Relaxed structures: P42/mbc PdSe(100) on P63mc BeO(10-10)

1 cell of PdSe(100) on 7 of BeO(10-10), with [001] along [2-423]; the film is strained by +3.9% and −3.4% in the plane and +0.1% along its normal. The learned potential PET-MAD placed the film on the substrate, for up to three pairs of terminations. DFT then relaxed up to 6 Å on each side of the interface, with the rest of the substrate held and the rest of the film rigid, and the same atoms of each slab alone.

The interface (98 Be, 98 O, 48 Pd and 48 Se atoms), relaxed in r2SCAN+rVV10:
292
Lattice="-5.3774 4.3662 0 -8.0661 -8.7324 0 0 0 51.2" pbc="T T F"
O -10.756 -5.989 6.559
O -8.067 -5.989 6.559
O -10.756 -1.623 6.559
O -8.067 -1.623 6.559
O -5.379 -1.623 6.559
O -2.69 -1.623 6.559
O -5.379 2.743 6.559
Be -10.756 -4.506 6.782
Be -8.068 -4.506 6.782
Be -5.379 -4.506 6.782
Be -8.068 -0.14 6.782
Be -5.379 -0.14 6.782
Be -2.69 -0.14 6.782
Be -5.379 4.226 6.782
Be -9.411 -6.535 7.193
Be -6.723 -6.535 7.193
Be -9.411 -2.169 7.193
Be -6.723 -2.169 7.193
Be -4.034 -2.169 7.193
Be -6.723 2.197 7.193
Be -4.034 2.197 7.193
O -12.101 -3.828 7.259
O -9.412 -3.828 7.259
O -6.724 -3.828 7.259
O -4.035 -3.828 7.259
O -6.724 0.538 7.259
O -4.035 0.538 7.259
O -1.346 0.538 7.259
O -9.412 -6.01 8.851
O -6.723 -6.01 8.851
Be -12.099 -4.381 8.882
Be -9.41 -4.381 8.882
Be -6.722 -4.381 8.882
O -9.412 -1.644 8.851
O -6.723 -1.644 8.851
O -4.034 -1.644 8.851
Be -9.41 -0.015 8.882
Be -6.722 -0.015 8.882
Be -4.033 -0.015 8.882
Be -1.344 -0.015 8.882
O -6.723 2.722 8.851
O -4.034 2.722 8.851
O -8.066 -8.195 9.61
Be -10.755 -6.539 9.603
Be -8.066 -6.539 9.603
O -10.755 -3.829 9.61
O -8.066 -3.829 9.61
O -5.377 -3.829 9.61
Be -10.755 -2.173 9.603
Be -8.066 -2.173 9.603
Be -5.378 -2.173 9.603
Be -2.689 -2.173 9.603
O -8.066 0.537 9.61
O -5.377 0.537 9.61
O -2.689 0.537 9.61
Be -5.378 2.193 9.603
O -10.755 -6.016 11.164
O -8.066 -6.016 11.164
Be -10.755 -4.366 11.164
Be -8.066 -4.366 11.164
Be -5.377 -4.366 11.164
O -10.755 -1.65 11.164
O -8.066 -1.65 11.164
O -5.377 -1.65 11.164
O -2.689 -1.65 11.164
Be -8.066 0 11.164
Be -5.377 0 11.164
Be -2.689 0 11.164
Be 0 0 11.164
O -5.377 2.716 11.164
Be -9.41 -6.55 11.94
Be -6.722 -6.549 11.94
O -12.099 -3.833 11.94
O -9.41 -3.833 11.94
O -6.722 -3.833 11.94
O -4.033 -3.833 11.94
Be -9.41 -2.183 11.94
Be -6.722 -2.183 11.94
Be -4.033 -2.183 11.94
O -6.722 0.533 11.94
O -4.033 0.533 11.94
O -1.344 0.533 11.94
Be -6.722 2.183 11.94
Be -4.033 2.183 11.94
O -9.41 -6.016 13.493
O -6.722 -6.016 13.493
Be -12.099 -4.366 13.493
Be -9.41 -4.366 13.493
Be -6.722 -4.366 13.493
Be -4.033 -4.366 13.493
O -9.41 -1.65 13.493
O -6.722 -1.65 13.493
O -4.033 -1.65 13.493
Be -6.722 0 13.493
Be -4.033 0 13.493
Be -1.344 0 13.493
O -6.722 2.716 13.493
O -4.033 2.716 13.493
O -8.066 -8.2 14.269
Be -8.066 -6.549 14.269
O -10.755 -3.833 14.269
O -8.066 -3.833 14.269
O -5.377 -3.833 14.269
Be -10.755 -2.183 14.269
Be -8.066 -2.183 14.269
Be -5.377 -2.183 14.269
Be -2.689 -2.183 14.269
O -8.066 0.533 14.269
O -5.377 0.533 14.269
O -2.689 0.533 14.269
Be -5.377 2.183 14.269
Be -2.689 2.183 14.269
O -10.755 -6.016 15.821
O -8.066 -6.016 15.821
Be -10.755 -4.366 15.821
Be -8.066 -4.366 15.821
Be -5.377 -4.366 15.821
O -10.755 -1.65 15.821
O -8.066 -1.65 15.821
O -5.377 -1.65 15.821
O -2.689 -1.65 15.821
Be -8.066 0 15.821
Be -5.377 0 15.821
Be -2.689 0 15.821
Be 0 0 15.821
O -5.377 2.716 15.821
Be -9.41 -6.55 16.597
Be -6.722 -6.549 16.597
O -12.099 -3.833 16.597
O -9.41 -3.833 16.597
O -6.722 -3.833 16.597
O -4.033 -3.833 16.597
Be -9.41 -2.183 16.597
Be -6.722 -2.183 16.597
Be -4.033 -2.183 16.597
O -6.722 0.533 16.597
O -4.033 0.533 16.597
O -1.344 0.533 16.597
Be -6.722 2.183 16.597
Be -4.033 2.183 16.597
O -9.417 -6.021 18.168
O -6.72 -6.017 18.159
Be -12.093 -4.358 18.159
Be -9.417 -4.359 18.163
Be -6.721 -4.361 18.154
O -9.409 -1.649 18.155
O -6.726 -1.648 18.157
O -4.028 -1.646 18.153
Be -9.403 0.004 18.156
Be -6.726 0.006 18.153
Be -4.028 0.011 18.151
Be -1.342 0.017 18.172
O -6.72 2.724 18.157
O -4.031 2.718 18.154
O -8.046 -8.196 18.928
Be -8.064 -6.562 18.9
O -10.766 -3.838 18.93
O -8.07 -3.833 18.891
O -5.363 -3.829 18.888
Be -10.744 -2.198 18.916
Be -8.083 -2.2 18.912
Be -5.377 -2.206 18.871
Be -2.682 -2.194 18.892
O -8.053 0.539 18.926
O -5.379 0.543 18.906
O -2.703 0.536 18.923
Be -5.368 2.188 18.901
Be -2.704 2.171 18.924
O -8.066 -6.021 20.522
Be -8.071 -4.351 20.523
Be -5.362 -4.359 20.526
O -10.749 -1.646 20.501
O -8.07 -1.631 20.53
O -5.377 -1.627 20.484
O -2.69 -1.64 20.516
Be -5.37 0.027 20.47
O -5.371 2.725 20.495
Be -8.056 -8.717 20.567
O -10.783 -6.025 20.552
Be -10.728 -4.362 20.573
Be -8.081 0.008 20.575
Be -2.696 0.017 20.565
Be -6.707 -6.632 21.038
Be -6.724 -2.293 20.986
Be -4.039 -2.296 21.008
Be -9.423 -6.676 21.058
O -6.71 -3.783 21.09
O -1.335 0.55 21.146
Be -6.717 2.12 21.061
O -9.393 -3.835 21.166
O -4.035 -3.783 21.186
Be -9.411 -2.295 21.218
O -4.072 0.531 21.237
O -6.702 0.592 21.227
Be -4.063 2.085 21.198
O -12.07 -3.775 21.303
Pd -5.676 -0.055 23.102
Se -9.784 -2.023 23.533
Pd -11.664 -3.677 23.645
Se -4.918 2.987 23.635
Se -6.995 -4.216 23.78
Se -2.229 1.189 23.847
Pd -4.607 -4.016 24.011
Pd -8.375 -6.112 24.092
Pd -1.982 -1.256 24.104
Se -4.441 -1.562 24.511
Se -7.519 0.665 24.489
Pd -8.103 -2.663 25.225
Pd -3.891 1.793 25.535
Se -11.593 -3.624 26.105
Se -8.525 -5.973 26.462
Pd -0.57 0.311 26.583
Pd -6.145 -5.582 26.778
Pd -4.703 -1.454 26.947
Pd -7.422 0.616 26.938
Se -6.525 -3.141 27.029
Se -9.072 -1.226 26.961
Se -2.935 0.267 27.149
Se -5.689 2.339 27.116
Pd -10.291 -4.946 27.738
Pd -8.189 -2.611 28.77
Se -4.635 -1.251 29.376
Se -7.407 0.858 29.385
Se -9.384 -6.34 29.548
Se -11.914 -4.443 29.54
Pd -2.906 0.483 29.574
Pd -5.672 2.617 29.575
Pd -6.9 -6.377 29.772
Pd -4.413 -3.601 29.915
Se -6.844 -3.982 30.316
Se -9.866 -1.665 30.311
Pd -6.361 -0.662 30.954
Pd -10.389 -5.027 31.383
Se -2.813 0.384 32.028
Se -5.831 2.699 32.027
Pd -8.449 -7.971 32.427
Pd -2.868 -2.011 32.568
Pd -6.938 -3.884 32.769
Se -5.352 -1.973 32.79
Pd -9.71 -1.749 32.765
Se -7.884 -0.078 32.801
Se -8.667 -5.621 32.965
Se -11.441 -3.513 32.953
Pd -4.156 1.753 33.572
Pd -6.264 -0.575 34.596
Se -7.046 -4.042 35.214
Se -9.82 -1.938 35.205
Pd -8.781 -5.804 35.404
Pd -11.549 -3.675 35.401
Se -2.538 1.253 35.367
Se -5.07 3.147 35.381
Pd -2.178 -1.182 35.6
Pd -4.666 -3.955 35.746
Se -4.59 -1.523 36.143
Se -7.611 0.793 36.14
Pd -8.093 -2.525 36.786
Pd -4.06 1.834 37.213
Se -8.625 -5.89 37.857
Se -11.643 -3.573 37.855
Pd -0.631 0.41 38.253
Pd -6.215 -5.547 38.399
Se -6.574 -3.113 38.632
Pd -4.746 -1.443 38.596
Se -9.105 -1.217 38.619
Pd -7.517 0.693 38.595
Se -3.012 0.32 38.787
Se -5.786 2.428 38.791
Pd -10.297 -4.941 39.401
Pd -8.213 -2.638 40.376
Se -11.959 -4.425 41.127
Se -4.678 -1.213 41.056
Se -7.378 0.82 41.07
Se -9.385 -6.352 41.176
Pd -6.926 -6.379 41.287
Pd -2.929 0.484 41.252
Pd -5.668 2.589 41.251
Pd -4.386 -3.558 41.566
Se -6.834 -3.997 41.832
Se -9.912 -1.673 41.792
Pd -6.464 -0.786 42.699
Pd -10.233 -4.771 42.847
Se -2.919 0.232 43.69
Se -5.86 2.558 43.709
Pd -3.092 -2.308 44.02
Pd -8.595 -8.11 44.064
Pd -6.907 -4.226 44.225
Pd -10.041 -1.856 44.173
Se -8.177 -0.315 44.439
Se -5.488 -2.255 44.46
Pd -3.51 2.448 44.55
Se -8.849 -5.737 44.653
Se -11.606 -3.73 44.701

The strained slab of P42/mbc PdSe(100) alone (48 Pd and 48 Se atoms), relaxed in r2SCAN+rVV10:
96
Lattice="-5.3774 4.3662 0 -8.0661 -8.7324 0 0 0 34.56" pbc="T T F"
Se -7.179 -4.215 6.726
Se -9.967 -2.201 6.724
Se -5.222 3.059 6.739
Pd -5.153 0.56 6.891
Se -2.539 1.12 6.864
Pd -8.606 -6.101 7.155
Pd -4.807 -4.209 7.245
Pd -11.712 -3.777 7.203
Pd -2.214 -1.276 7.395
Se -7.525 0.645 7.624
Se -4.613 -1.691 7.68
Pd -8.164 -2.649 8.328
Pd -3.882 2.093 8.738
Se -8.528 -5.832 9.515
Se -11.623 -3.496 9.539
Pd -0.617 0.451 9.697
Pd -6.131 -5.464 9.972
Se -6.535 -3.057 10.149
Pd -4.73 -1.398 10.103
Se -9.044 -1.179 10.115
Pd -7.427 0.687 10.092
Se -2.996 0.407 10.286
Se -5.734 2.481 10.306
Pd -10.255 -4.891 10.937
Pd -8.158 -2.573 11.939
Se -4.604 -1.214 12.545
Se -7.376 0.895 12.553
Se -9.354 -6.302 12.717
Se -11.884 -4.405 12.709
Pd -2.875 0.521 12.743
Pd -5.642 2.655 12.743
Pd -6.87 -6.339 12.94
Pd -4.383 -3.563 13.084
Se -6.813 -3.944 13.484
Se -9.836 -1.627 13.479
Pd -6.331 -0.624 14.123
Pd -10.359 -4.989 14.552
Se -2.782 0.421 15.197
Se -5.8 2.737 15.196
Pd -8.419 -7.933 15.595
Pd -2.837 -1.974 15.737
Pd -6.908 -3.846 15.938
Pd -9.68 -1.711 15.934
Se -5.321 -1.935 15.959
Se -7.854 -0.04 15.97
Se -8.636 -5.583 16.134
Se -11.411 -3.475 16.122
Pd -4.125 1.791 16.741
Pd -6.234 -0.537 17.765
Se -7.016 -4.004 18.383
Se -9.789 -1.9 18.374
Se -2.507 1.291 18.535
Pd -8.75 -5.766 18.573
Pd -11.518 -3.638 18.569
Se -5.04 3.184 18.55
Pd -2.147 -1.144 18.769
Pd -4.636 -3.917 18.915
Se -4.559 -1.485 19.312
Se -7.58 0.831 19.309
Pd -8.063 -2.488 19.954
Pd -4.029 1.872 20.382
Se -8.594 -5.852 21.026
Se -11.612 -3.535 21.024
Pd -0.601 0.448 21.422
Pd -6.184 -5.509 21.568
Se -6.543 -3.075 21.8
Pd -4.716 -1.405 21.765
Se -9.074 -1.18 21.788
Pd -7.487 0.731 21.764
Se -2.982 0.358 21.956
Se -5.755 2.465 21.96
Pd -10.266 -4.904 22.57
Pd -8.182 -2.6 23.545
Se -4.647 -1.175 24.224
Se -7.347 0.858 24.239
Se -9.354 -6.314 24.345
Se -11.928 -4.387 24.296
Pd -2.898 0.521 24.421
Pd -5.638 2.627 24.42
Pd -6.896 -6.341 24.456
Pd -4.356 -3.52 24.735
Se -6.803 -3.96 25.001
Se -9.882 -1.635 24.961
Pd -6.433 -0.748 25.868
Pd -10.203 -4.733 26.016
Se -2.889 0.27 26.859
Se -5.829 2.595 26.877
Pd -8.565 -8.072 27.233
Pd -3.062 -2.27 27.189
Pd -10.01 -1.819 27.341
Pd -6.877 -4.188 27.394
Se -5.457 -2.218 27.629
Se -8.147 -0.277 27.608
Pd -3.48 2.486 27.719
Se -8.818 -5.699 27.821
Se -11.576 -3.692 27.87

The interface (98 Be, 98 O, 48 Pd and 48 Se atoms), relaxed in r2SCAN+rVV10:
292
Lattice="-5.3774 4.3662 0 -8.0661 -8.7324 0 0 0 51.84" pbc="T T F"
O -10.756 -5.989 6.777
O -8.067 -5.989 6.777
O -10.756 -1.623 6.777
O -8.067 -1.623 6.777
O -5.379 -1.623 6.777
O -2.69 -1.623 6.777
O -5.379 2.743 6.777
Be -10.756 -4.506 7
Be -8.068 -4.506 7
Be -5.379 -4.506 7
Be -8.068 -0.14 7
Be -5.379 -0.14 7
Be -2.69 -0.14 7
Be -5.379 4.226 7
Be -9.411 -6.535 7.411
Be -6.723 -6.535 7.411
Be -9.411 -2.169 7.411
Be -6.723 -2.169 7.411
Be -4.034 -2.169 7.411
Be -6.723 2.197 7.411
Be -4.034 2.197 7.411
O -12.101 -3.828 7.477
O -9.412 -3.828 7.477
O -6.724 -3.828 7.477
O -4.035 -3.828 7.477
O -6.724 0.538 7.477
O -4.035 0.538 7.477
O -1.346 0.538 7.477
O -9.412 -6.01 9.069
O -6.723 -6.01 9.069
Be -12.099 -4.381 9.101
Be -9.41 -4.381 9.101
Be -6.722 -4.381 9.101
O -9.412 -1.644 9.069
O -6.723 -1.644 9.069
O -4.034 -1.644 9.069
Be -9.41 -0.015 9.101
Be -6.722 -0.015 9.101
Be -4.033 -0.015 9.101
Be -1.344 -0.015 9.101
O -6.723 2.722 9.069
O -4.034 2.722 9.069
O -8.066 -8.195 9.828
Be -10.755 -6.539 9.821
Be -8.066 -6.539 9.821
O -10.755 -3.829 9.828
O -8.066 -3.829 9.828
O -5.377 -3.829 9.828
Be -10.755 -2.173 9.821
Be -8.066 -2.173 9.821
Be -5.378 -2.173 9.821
Be -2.689 -2.173 9.821
O -8.066 0.537 9.828
O -5.377 0.537 9.828
O -2.689 0.537 9.828
Be -5.378 2.193 9.821
O -10.755 -6.016 11.383
O -8.066 -6.016 11.383
Be -10.755 -4.366 11.383
Be -8.066 -4.366 11.383
Be -5.377 -4.366 11.383
O -10.755 -1.65 11.383
O -8.066 -1.65 11.383
O -5.377 -1.65 11.383
O -2.689 -1.65 11.383
Be -8.066 0 11.383
Be -5.377 0 11.383
Be -2.689 0 11.383
Be 0 0 11.383
O -5.377 2.716 11.383
Be -9.41 -6.55 12.159
Be -6.722 -6.549 12.159
O -12.099 -3.833 12.159
O -9.41 -3.833 12.159
O -6.722 -3.833 12.159
O -4.033 -3.833 12.159
Be -9.41 -2.183 12.159
Be -6.722 -2.183 12.159
Be -4.033 -2.183 12.159
O -6.722 0.533 12.159
O -4.033 0.533 12.159
O -1.344 0.533 12.159
Be -6.722 2.183 12.159
Be -4.033 2.183 12.159
O -9.41 -6.016 13.711
O -6.722 -6.016 13.711
Be -12.099 -4.366 13.711
Be -9.41 -4.366 13.711
Be -6.722 -4.366 13.711
Be -4.033 -4.366 13.711
O -9.41 -1.65 13.711
O -6.722 -1.65 13.711
O -4.033 -1.65 13.711
Be -6.722 0 13.711
Be -4.033 0 13.711
Be -1.344 0 13.711
O -6.722 2.716 13.711
O -4.033 2.716 13.711
O -8.066 -8.2 14.487
Be -8.066 -6.549 14.487
O -10.755 -3.833 14.487
O -8.066 -3.833 14.487
O -5.377 -3.833 14.487
Be -10.755 -2.183 14.487
Be -8.066 -2.183 14.487
Be -5.377 -2.183 14.487
Be -2.689 -2.183 14.487
O -8.066 0.533 14.487
O -5.377 0.533 14.487
O -2.689 0.533 14.487
Be -5.377 2.183 14.487
Be -2.689 2.183 14.487
O -10.755 -6.016 16.04
O -8.066 -6.016 16.04
Be -10.755 -4.366 16.04
Be -8.066 -4.366 16.04
Be -5.377 -4.366 16.04
O -10.755 -1.65 16.04
O -8.066 -1.65 16.04
O -5.377 -1.65 16.04
O -2.689 -1.65 16.04
Be -8.066 0 16.04
Be -5.377 0 16.04
Be -2.689 0 16.04
Be 0 0 16.04
O -5.377 2.716 16.04
Be -9.41 -6.55 16.816
Be -6.722 -6.549 16.816
O -12.099 -3.833 16.816
O -9.41 -3.833 16.816
O -6.722 -3.833 16.816
O -4.033 -3.833 16.816
Be -9.41 -2.183 16.816
Be -6.722 -2.183 16.816
Be -4.033 -2.183 16.816
O -6.722 0.533 16.816
O -4.033 0.533 16.816
O -1.344 0.533 16.816
Be -6.722 2.183 16.816
Be -4.033 2.183 16.816
O -9.411 -6.019 18.382
O -6.728 -6.012 18.364
Be -12.109 -4.36 18.366
Be -9.409 -4.359 18.369
Be -6.723 -4.354 18.371
Be -4.032 -4.353 18.38
O -9.41 -1.646 18.371
O -6.724 -1.64 18.374
O -4.037 -1.643 18.377
Be -6.722 0.015 18.386
Be -4.038 0.012 18.387
Be -1.352 0.015 18.388
O -6.723 2.722 18.378
O -4.034 2.716 18.374
O -8.066 -8.196 19.137
Be -8.055 -6.556 19.135
O -10.772 -3.832 19.105
O -8.068 -3.827 19.11
O -5.38 -3.819 19.111
Be -10.769 -2.185 19.107
Be -8.065 -2.192 19.113
Be -5.389 -2.191 19.114
Be -2.693 -2.192 19.106
O -8.062 0.547 19.132
Be -5.372 2.171 19.116
Be -2.691 2.164 19.12
O -5.375 0.542 19.152
O -2.703 0.537 19.152
O -10.752 -6.017 20.737
O -8.046 -6.017 20.744
Be -10.75 -4.346 20.687
O -10.759 -1.639 20.682
O -8.067 -1.627 20.739
O -5.389 -1.623 20.742
O -2.701 -1.626 20.743
O -5.376 2.726 20.727
Be -8.082 -8.713 20.758
Be -8.062 -4.35 20.751
Be -5.391 -4.345 20.753
Be -8.074 0.026 20.8
Be -5.392 0.028 20.814
Be -2.702 0.027 20.821
Be -9.423 -2.288 21.199
Be -4.051 -2.301 21.216
Be -6.728 2.081 21.221
Be -9.389 -6.665 21.28
O -9.435 -3.786 21.321
Be -6.731 -2.288 21.297
Be -4.039 2.084 21.33
Be -6.685 -6.618 21.407
O -12.091 -3.827 21.427
O -6.728 -3.791 21.374
O -4.052 -3.786 21.38
O -6.733 0.599 21.446
O -1.344 0.563 21.416
O -4.055 0.563 21.517
Pd -11.668 -4.947 23.314
Se -6.113 -6.287 23.795
Se -8.42 -4.237 23.936
Pd -8.558 -6.683 24.101
Se -6.463 -1.544 24.264
Pd -4.716 0.163 24.286
Se -8.972 0.316 24.346
Pd -7.283 2.014 24.428
Se -5.727 3.941 24.438
Pd -6.035 -3.932 24.524
Se -2.927 1.885 24.508
Pd -10.209 -3.423 25.329
Pd -8.109 -1.104 26.092
Se -4.604 0.199 26.694
Se -2.034 -2.017 26.805
Pd -0.298 -0.285 26.927
Pd -2.864 1.925 26.948
Se -9.346 -4.914 27.021
Se -11.95 -2.987 26.989
Pd -6.883 -4.929 27.233
Pd -4.423 -2.168 27.212
Se -4.454 -4.587 27.683
Se -6.822 -2.516 27.69
Pd -6.354 0.781 28.279
Pd -10.371 -3.56 28.757
Se -0.429 -0.202 29.401
Se -2.788 1.847 29.399
Pd -8.422 -6.502 29.797
Pd -2.839 -0.545 29.943
Pd -4.307 -4.649 30.14
Pd -6.913 -2.419 30.139
Se -5.326 -0.508 30.163
Se -7.857 1.387 30.175
Se -6.041 -6.412 30.331
Se -8.645 -4.153 30.335
Pd -4.134 3.216 30.945
Pd -6.242 0.885 31.972
Se -7.024 -2.583 32.587
Se -9.796 -0.474 32.578
Se -10.582 -6.015 32.742
Pd -6.148 -6.575 32.776
Pd -8.758 -4.343 32.777
Se -13.113 -4.118 32.75
Pd -2.153 0.285 32.974
Pd -4.64 -2.491 33.117
Se -2.209 -2.111 33.518
Se -4.564 -0.061 33.513
Pd -8.069 -1.064 34.156
Pd -12.107 -5.431 34.585
Se -6.24 -6.476 35.23
Se -8.6 -4.425 35.23
Pd -8.67 -6.853 35.629
Pd -6.186 -4.081 35.77
Pd -2.115 -2.208 35.971
Se -6.546 -1.648 36.003
Pd -4.72 0.023 35.967
Se -9.079 0.247 35.992
Se -2.989 1.788 36.155
Se -5.764 3.895 36.167
Pd -10.275 -3.479 36.774
Pd -8.166 -1.151 37.798
Se -2.007 -2.05 38.416
Se -4.611 0.212 38.407
Se -9.36 -4.872 38.584
Se -11.893 -2.979 38.569
Pd -0.272 -0.288 38.606
Pd -2.882 1.95 38.603
Pd -6.876 -4.91 38.802
Pd -4.387 -2.137 38.948
Se -4.464 -4.569 39.345
Se -6.82 -2.519 39.342
Pd -6.337 0.8 39.988
Pd -10.371 -3.56 40.416
Se -0.412 -0.215 41.071
Se -2.796 1.868 41.057
Pd -8.439 -6.509 41.449
Pd -2.821 -0.536 41.578
Pd -4.473 -4.564 41.814
Pd -6.839 -2.467 41.817
Se -5.283 -0.527 41.771
Se -7.894 1.406 41.794
Se -6.082 -6.416 41.904
Se -8.611 -4.148 41.921
Pd -4.136 3.194 42.666
Pd -6.086 1.02 43.484
Pd -6.577 -6.521 44.288
Se -4.794 -4.824 44.256
Pd -8.632 -4.588 44.282
Se -7.065 -2.545 44.31
Se -10.522 -6.094 44.406
Pd -2.207 0.205 44.375
Se -13.195 -4.191 44.464
Pd -4.61 -2.44 44.727
Pd -7.902 -0.336 44.81
Se -4.556 0.008 45.123
Se -2.129 -2.171 45.21

The strained slab of P42/mbc PdSe(100) alone (48 Pd and 48 Se atoms), relaxed in r2SCAN+rVV10:
96
Lattice="-5.3774 4.3662 0 -8.0661 -8.7324 0 0 0 35.84" pbc="T T F"
Se -6.142 -6.486 7.046
Se -8.595 -4.292 7.11
Pd -11.869 -4.74 7.28
Pd -8.623 -6.743 7.504
Pd -6.234 -4.104 7.858
Se -6.485 -1.662 7.905
Se -9.142 0.274 7.863
Pd -2.377 -2.143 8.033
Pd -4.632 -0.129 8.028
Se -3.017 1.846 7.983
Se -0.644 -0.387 8.061
Pd -10.168 -3.351 8.774
Pd -8.173 -1.127 9.629
Se -2.062 -2.001 10.413
Se -4.579 0.24 10.38
Se -9.347 -4.851 10.511
Se -11.931 -2.944 10.481
Pd -0.387 -0.209 10.492
Pd -2.843 1.954 10.475
Pd -6.896 -4.899 10.738
Pd -4.436 -2.134 10.818
Se -4.481 -4.558 11.226
Se -6.846 -2.491 11.231
Pd -6.366 0.812 11.868
Pd -10.378 -3.518 12.304
Se -0.435 -0.16 12.948
Se -2.795 1.889 12.946
Pd -8.429 -6.46 13.344
Pd -2.845 -0.503 13.49
Pd -4.314 -4.607 13.687
Pd -6.92 -2.377 13.686
Se -5.333 -0.466 13.71
Se -7.864 1.43 13.723
Se -6.048 -6.37 13.878
Se -8.651 -4.111 13.882
Pd -4.141 3.258 14.492
Pd -6.249 0.927 15.519
Se -7.031 -2.541 16.134
Se -9.802 -0.432 16.125
Pd -6.155 -6.533 16.323
Se -10.589 -5.973 16.289
Pd -8.765 -4.301 16.324
Se -13.119 -4.076 16.297
Pd -2.16 0.327 16.521
Pd -4.647 -2.449 16.664
Se -2.216 -2.068 17.064
Se -4.571 -0.019 17.06
Pd -8.076 -1.022 17.703
Pd -12.114 -5.389 18.132
Se -6.247 -6.434 18.777
Se -8.607 -4.383 18.777
Pd -8.677 -6.811 19.176
Pd -6.193 -4.038 19.317
Pd -2.122 -2.166 19.518
Se -6.553 -1.606 19.55
Pd -4.727 0.065 19.514
Se -9.085 0.289 19.539
Se -2.996 1.83 19.702
Se -5.771 3.937 19.714
Pd -10.282 -3.437 20.321
Pd -8.173 -1.109 21.345
Se -2.014 -2.008 21.963
Se -4.617 0.254 21.954
Se -9.367 -4.83 22.13
Se -11.9 -2.937 22.116
Pd -2.889 1.992 22.15
Pd -0.279 -0.246 22.153
Pd -6.882 -4.868 22.349
Pd -4.394 -2.095 22.495
Se -4.471 -4.527 22.892
Se -6.827 -2.477 22.889
Pd -6.344 0.842 23.535
Pd -10.378 -3.518 23.963
Se -0.419 -0.173 24.618
Se -2.803 1.91 24.604
Pd -8.446 -6.467 24.996
Pd -2.828 -0.494 25.125
Se -5.289 -0.485 25.318
Se -7.901 1.448 25.341
Pd -4.48 -4.522 25.361
Pd -6.846 -2.425 25.364
Se -6.089 -6.374 25.451
Se -8.618 -4.106 25.468
Pd -4.143 3.236 26.213
Pd -6.093 1.062 27.031
Pd -6.584 -6.479 27.835
Se -4.801 -4.782 27.803
Pd -8.639 -4.546 27.829
Se -7.072 -2.503 27.857
Pd -2.214 0.247 27.922
Se -10.529 -6.052 27.953
Se -13.202 -4.149 28.011
Pd -4.617 -2.398 28.274
Pd -7.909 -0.294 28.357
Se -4.563 0.05 28.67
Se -2.136 -2.129 28.756
